Relaxed structures: Fm-3m Ag(111) on P42/nmc HfO2(001)

5 cells of Ag(111) on 3 of HfO2(001), with [1-21] along [110]; the film is strained by +4.8% and +0.8% in the plane and −2.0% along its normal. The learned potential PET-MAD placed the film on the substrate, for up to three pairs of terminations. DFT then relaxed up to 6 Å on each side of the interface, with the rest of the substrate held and the rest of the film rigid, and the same atoms of each slab alone.

The interface (Ag25Hf21O42), relaxed in r2SCAN+rVV10:
88
Lattice="3.5642 3.5642 0 -7.1284 3.5642 0 0 0 43.2" pbc="T T F"
O -5.373 3.572 7.108
O -1.809 3.572 7.108
O 1.755 3.572 7.108
Hf -1.805 1.789 8.052
Hf 1.76 1.789 8.052
Hf -1.805 5.354 8.052
O -0.021 1.791 8.985
O -3.586 5.355 8.985
O -0.022 5.355 8.985
O -5.367 3.571 9.717
O -1.803 3.571 9.717
O 1.761 3.571 9.717
Hf -3.588 3.565 10.69
Hf -0.024 3.565 10.69
Hf 3.541 3.565 10.69
O -0.004 1.783 11.688
O -3.569 5.347 11.688
O -0.004 5.347 11.688
O -5.345 3.564 12.286
O -1.78 3.564 12.286
O 1.784 3.564 12.286
Hf -1.782 1.782 13.3
Hf 1.782 1.782 13.3
Hf -1.782 5.346 13.3
O -3.564 1.782 14.338
O 0 1.782 14.338
O -3.564 5.346 14.338
O -5.346 3.564 14.838
O -1.782 3.564 14.838
O 1.782 3.564 14.838
Hf 0 0 15.876
Hf -3.564 3.564 15.876
Hf 0 3.564 15.876
O -3.564 1.782 16.914
O 0 1.782 16.914
O -3.564 5.346 16.914
O -5.346 3.564 17.414
O -1.782 3.564 17.414
O 1.782 3.564 17.414
Hf -1.782 1.782 18.452
Hf 1.782 1.782 18.452
Hf -1.782 5.346 18.452
O -3.547 1.995 19.434
O -3.549 5.49 19.426
O -0.031 1.77 19.483
O 1.684 3.53 20.105
O -5.307 3.734 20.104
O -1.74 3.684 20.058
Hf -3.563 7.105 20.953
Hf -3.509 3.559 21.078
Hf -0.06 3.402 21.183
O -0.481 1.604 22.01
O -0.113 5.307 22.013
O -3.378 5.411 21.965
O -1.91 3.519 22.757
O -5.357 3.742 22.91
O 1.378 3.301 22.962
Hf -1.993 1.673 23.62
Hf -1.893 5.381 23.586
Hf 1.611 1.718 24.152
O -0.168 5.339 24.627
O -0.352 1.64 24.711
O -3.548 5.366 24.658
Ag -0.91 2.545 26.991
Ag 1.92 3.216 27.014
Ag -5.88 4.006 27
Ag -3.08 4.707 26.98
Ag -0.215 5.4 26.983
Ag -2.52 3.081 29.235
Ag -0.391 0.934 29.279
Ag 0.316 3.818 29.272
Ag -4.655 5.223 29.304
Ag -1.813 5.931 29.255
Ag -2.016 1.479 31.552
Ag 0.836 2.192 31.552
Ag -4.154 3.618 31.552
Ag -1.303 4.331 31.552
Ag -3.441 6.469 31.552
Ag -3.651 1.984 33.842
Ag -0.8 2.696 33.842
Ag 2.051 3.409 33.842
Ag -5.79 4.122 33.842
Ag -2.939 4.835 33.842
Ag -0.298 1.064 36.139
Ag -2.437 3.203 36.139
Ag 0.414 3.915 36.139
Ag -4.575 5.341 36.139
Ag -1.724 6.054 36.139

The strained slab of Fm-3m Ag(111) alone (Ag25), relaxed in r2SCAN+rVV10:
25
Lattice="3.5642 3.5642 0 -7.1284 3.5642 0 0 0 22.4" pbc="T T F"
Ag -4.005 2.157 6.611
Ag -1.153 2.874 6.613
Ag 1.699 3.59 6.614
Ag -6.144 4.302 6.612
Ag -3.295 5.011 6.61
Ag -0.641 1.245 8.913
Ag -2.784 3.385 8.909
Ag 0.066 4.097 8.912
Ag -4.919 5.523 8.91
Ag -2.068 6.234 8.907
Ag -2.276 1.752 11.203
Ag 0.576 2.465 11.203
Ag -4.414 3.89 11.203
Ag -1.563 4.603 11.203
Ag -3.701 6.742 11.203
Ag -3.911 2.256 13.493
Ag -1.06 2.969 13.493
Ag 1.791 3.682 13.493
Ag -6.05 4.394 13.493
Ag -3.199 5.107 13.493
Ag -0.558 1.336 15.79
Ag -2.697 3.475 15.79
Ag 0.154 4.188 15.79
Ag -4.835 5.613 15.79
Ag -1.984 6.326 15.79
